Relaxed structures: Mo(110) on Ta-ended Ta2N(0001) (ε-Fe2N structure)

The metal film is strained to fit the substrate, and the learned potential PET-MAD placed it. DFT then relaxed the substrate's upper half and the film's two nearest planes, with the rest of the film rigid.

The substrate's slab alone (18 N and 36 Ta atoms), relaxed in r2SCAN+rVV10:
54
Lattice="5.2789 0 0 -2.6395 13.7151 0 0 0 28.2638" pbc="T T F"
N 2.64 1.524 5.5
N 0.001 3.048 5.5
N 0 6.095 5.5
N 2.64 7.62 5.5
N 2.64 10.667 5.5
N 0.001 12.191 5.5
Ta 3.474 0 6.427
Ta 0.903 1.564 6.427
Ta 3.543 3.007 6.427
Ta 0.834 4.572 6.427
Ta 3.543 6.136 6.427
Ta 0.904 7.578 6.427
Ta 3.474 9.143 6.427
Ta 0.903 10.707 6.427
Ta -1.736 12.15 6.427
N 0 0 7.675
N 2.64 4.571 7.675
N 0 9.143 7.675
Ta 1.759 0 8.859
Ta 4.399 1.523 8.859
Ta 1.76 3.049 8.859
Ta 4.398 4.572 8.859
Ta 1.76 6.095 8.859
Ta -0.879 7.62 8.859
Ta 1.759 9.143 8.859
Ta -0.879 10.667 8.859
Ta 1.76 12.192 8.859
N 2.64 1.524 10.122
N -0.001 3.047 10.122
N 0.001 6.096 10.122
N 2.639 7.619 10.122
N 2.64 10.667 10.122
N 0 12.191 10.122
Ta 0.874 1.512 11.36
Ta 3.513 3.057 11.362
Ta 0.892 4.57 11.358
Ta 3.514 6.084 11.36
Ta 0.874 7.629 11.362
Ta -1.747 9.142 11.358
Ta 0.874 10.656 11.36
Ta -1.766 12.201 11.362
Ta 0.892 13.713 11.358
N 5.277 0.002 12.605
N 2.638 4.573 12.605
N -0.002 9.145 12.605
Ta 1.839 0.005 13.727
Ta 4.355 1.601 13.722
Ta 1.714 2.98 13.727
Ta -0.8 4.577 13.727
Ta 1.715 6.172 13.722
Ta -0.925 7.552 13.727
Ta 1.84 9.149 13.727
Ta -0.924 10.744 13.722
Ta 1.714 12.124 13.727

The strained film alone (40 Mo atoms), relaxed in r2SCAN+rVV10:
40
Lattice="5.2789 0 0 -2.6395 13.7151 0 0 0 28.2638" pbc="T T F"
Mo 2.986 1.144 16.108
Mo 0.083 2.516 16.108
Mo 2.458 3.887 16.108
Mo -0.445 5.259 16.108
Mo 1.931 6.63 16.108
Mo -0.973 8.002 16.108
Mo 1.403 9.373 16.108
Mo -1.501 10.745 16.108
Mo 0.875 12.116 16.108
Mo -2.029 13.488 16.108
Mo 4.439 0.46 18.196
Mo 1.535 1.832 18.196
Mo 3.911 3.203 18.196
Mo 1.007 4.575 18.196
Mo 3.383 5.946 18.196
Mo 0.479 7.318 18.196
Mo 2.855 8.689 18.196
Mo -0.049 10.061 18.196
Mo 2.327 11.432 18.196
Mo -0.576 12.804 18.196
Mo 2.986 1.146 20.419
Mo 0.082 2.518 20.419
Mo 2.458 3.89 20.419
Mo -0.445 5.261 20.419
Mo 1.93 6.633 20.419
Mo -0.973 8.004 20.419
Mo 1.402 9.376 20.419
Mo -1.501 10.747 20.419
Mo 0.874 12.118 20.419
Mo -2.029 13.49 20.419
Mo 4.438 0.461 22.642
Mo 1.534 1.832 22.642
Mo 3.91 3.204 22.642
Mo 1.006 4.575 22.642
Mo 3.382 5.947 22.642
Mo 0.478 7.318 22.642
Mo 2.854 8.69 22.642
Mo -0.05 10.061 22.642
Mo 2.326 11.433 22.642
Mo -0.577 12.804 22.642
